Relaxed structures from a DFT study of CCCCHO adsorbed on Ru(10-11)

They can include metastable forms and reference structures, such as a clean host or a free molecule. Learned potentials proposed many of the starting structures, and made any amorphous part.

A slab (C4HORu56), relaxed in rev-vdW-DF2 with the first 28 atoms held:
62
Lattice="9.7555 0 0 -4.8777 9.4871 0 0 0 22.5" pbc="T T F"
Ru 3.493 0 6
Ru 8.371 1.355 6
Ru 3.493 2.711 6
Ru -1.385 4.066 6
Ru 3.493 5.421 6
Ru -1.385 6.777 6
Ru 3.493 8.132 6
Ru 0.866 0 6.343
Ru 5.743 1.355 6.343
Ru 0.866 2.711 6.343
Ru 5.744 4.066 6.343
Ru 0.866 5.421 6.343
Ru 5.744 6.777 6.343
Ru 0.866 8.132 6.343
Ru 7.241 0 8.058
Ru 2.363 1.355 8.058
Ru 7.241 2.711 8.058
Ru 2.363 4.066 8.058
Ru -2.515 5.421 8.058
Ru 2.363 6.777 8.058
Ru -2.515 8.132 8.058
Ru 4.614 0 8.401
Ru -0.264 1.355 8.401
Ru 4.614 2.711 8.401
Ru -0.264 4.066 8.401
Ru 4.614 5.421 8.401
Ru -0.264 6.777 8.401
Ru 4.614 8.132 8.401
Ru 1.233 0.009 10.132
Ru 1.211 2.722 10.149
Ru 1.221 5.432 10.14
Ru 1.222 8.131 10.121
Ru 6.082 1.361 10.15
Ru 6.109 4.066 10.157
Ru 6.128 6.789 10.158
Ru 3.465 1.37 10.488
Ru 8.343 2.703 10.492
Ru 3.487 4.085 10.493
Ru -1.419 5.412 10.485
Ru 3.479 6.777 10.47
Ru -1.396 8.162 10.454
Ru 3.466 9.483 10.485
Ru 0.136 1.36 12.137
Ru 4.999 2.696 12.136
Ru 0.137 4.082 12.142
Ru 0.1 6.789 12.128
Ru 0.101 9.486 12.142
Ru 5.054 5.405 12.196
Ru 5.012 8.166 12.192
Ru 2.359 0.022 12.432
Ru 7.206 1.324 12.415
Ru 2.331 2.718 12.422
Ru 7.299 3.985 12.514
Ru 2.352 5.388 12.488
Ru -2.463 6.788 12.496
Ru 2.31 8.173 12.48
C 3.544 6.839 13.393
C 4.844 6.879 13.842
C 5.988 6.087 14.02
O 7.15 4.151 14.617
C 6.434 5.137 14.976
H 6.198 5.237 16.049

A slab (C4HORu56), relaxed in rev-vdW-DF2 with the first 28 atoms held:
62
Lattice="9.7555 0 0 -4.8777 9.4871 0 0 0 22.5" pbc="T T F"
Ru 3.493 0 6
Ru 8.371 1.355 6
Ru 3.493 2.711 6
Ru -1.385 4.066 6
Ru 3.493 5.421 6
Ru -1.385 6.777 6
Ru 3.493 8.132 6
Ru 0.866 0 6.343
Ru 5.743 1.355 6.343
Ru 0.866 2.711 6.343
Ru 5.744 4.066 6.343
Ru 0.866 5.421 6.343
Ru 5.744 6.777 6.343
Ru 0.866 8.132 6.343
Ru 7.241 0 8.058
Ru 2.363 1.355 8.058
Ru 7.241 2.711 8.058
Ru 2.363 4.066 8.058
Ru -2.515 5.421 8.058
Ru 2.363 6.777 8.058
Ru -2.515 8.132 8.058
Ru 4.614 0 8.401
Ru -0.264 1.355 8.401
Ru 4.614 2.711 8.401
Ru -0.264 4.066 8.401
Ru 4.614 5.421 8.401
Ru -0.264 6.777 8.401
Ru 4.614 8.132 8.401
Ru 6.093 1.357 10.146
Ru 6.1 4.073 10.131
Ru 1.218 5.442 10.14
Ru 6.119 6.773 10.148
Ru 1.212 8.134 10.096
Ru 1.231 0.006 10.176
Ru 1.206 2.715 10.167
Ru 8.357 0.007 10.498
Ru 3.461 1.375 10.482
Ru 8.352 2.713 10.491
Ru 3.463 4.085 10.5
Ru -1.399 5.423 10.477
Ru 3.468 6.792 10.466
Ru -1.413 8.151 10.478
Ru 5.005 2.708 12.141
Ru 0.151 6.789 12.126
Ru 0.153 9.482 12.137
Ru 0.125 1.369 12.165
Ru 0.117 4.094 12.154
Ru 5.011 5.43 12.213
Ru 5.081 8.151 12.18
Ru 7.205 1.385 12.415
Ru 2.338 2.735 12.423
Ru 7.203 4.071 12.422
Ru -2.449 6.734 12.432
Ru 2.441 0.046 12.524
Ru 2.353 5.366 12.504
Ru 2.318 8.194 12.525
C 3.698 6.595 13.372
C 3.808 7.875 13.927
C 4.911 8.7 14.142
O 2.144 0.102 14.531
C -3.886 9.181 14.997
H -4.027 9.248 16.084

A slab (C4HORu56), relaxed in rev-vdW-DF2 with the first 28 atoms held:
62
Lattice="9.7555 0 0 -4.8777 9.4871 0 0 0 22.5" pbc="T T F"
Ru 3.493 0 6
Ru 8.371 1.355 6
Ru 3.493 2.711 6
Ru -1.385 4.066 6
Ru 3.493 5.421 6
Ru -1.385 6.777 6
Ru 3.493 8.132 6
Ru 0.866 0 6.343
Ru 5.743 1.355 6.343
Ru 0.866 2.711 6.343
Ru 5.744 4.066 6.343
Ru 0.866 5.421 6.343
Ru 5.744 6.777 6.343
Ru 0.866 8.132 6.343
Ru 7.241 0 8.058
Ru 2.363 1.355 8.058
Ru 7.241 2.711 8.058
Ru 2.363 4.066 8.058
Ru -2.515 5.421 8.058
Ru 2.363 6.777 8.058
Ru -2.515 8.132 8.058
Ru 4.614 0 8.401
Ru -0.264 1.355 8.401
Ru 4.614 2.711 8.401
Ru -0.264 4.066 8.401
Ru 4.614 5.421 8.401
Ru -0.264 6.777 8.401
Ru 4.614 8.132 8.401
Ru 1.233 0.01 10.146
Ru 6.101 1.368 10.148
Ru 1.229 5.429 10.142
Ru 6.088 6.784 10.149
Ru 1.236 2.715 10.162
Ru 6.101 4.064 10.169
Ru 1.213 8.136 10.152
Ru 3.494 1.384 10.511
Ru 8.345 2.712 10.46
Ru 3.489 4.045 10.513
Ru -1.406 5.435 10.46
Ru 3.475 6.78 10.486
Ru -1.408 8.139 10.489
Ru 3.481 9.483 10.461
Ru 0.127 6.779 12.133
Ru 5.001 8.146 12.136
Ru 0.138 9.471 12.147
Ru 0.122 1.337 12.16
Ru 0.125 4.098 12.152
Ru 4.992 5.46 12.153
Ru 4.981 2.721 12.279
Ru 2.362 5.473 12.42
Ru -2.544 6.797 12.415
Ru 2.342 8.119 12.424
Ru -2.508 9.451 12.424
Ru 7.228 1.255 12.453
Ru 2.352 2.717 12.537
Ru 7.249 4.133 12.469
C 0.689 2.727 13.707
C -0.639 2.742 13.846
C 7.722 2.615 13.906
O 5.37 2.989 14.271
C 6.634 3.369 14.483
H 6.792 4.051 15.331
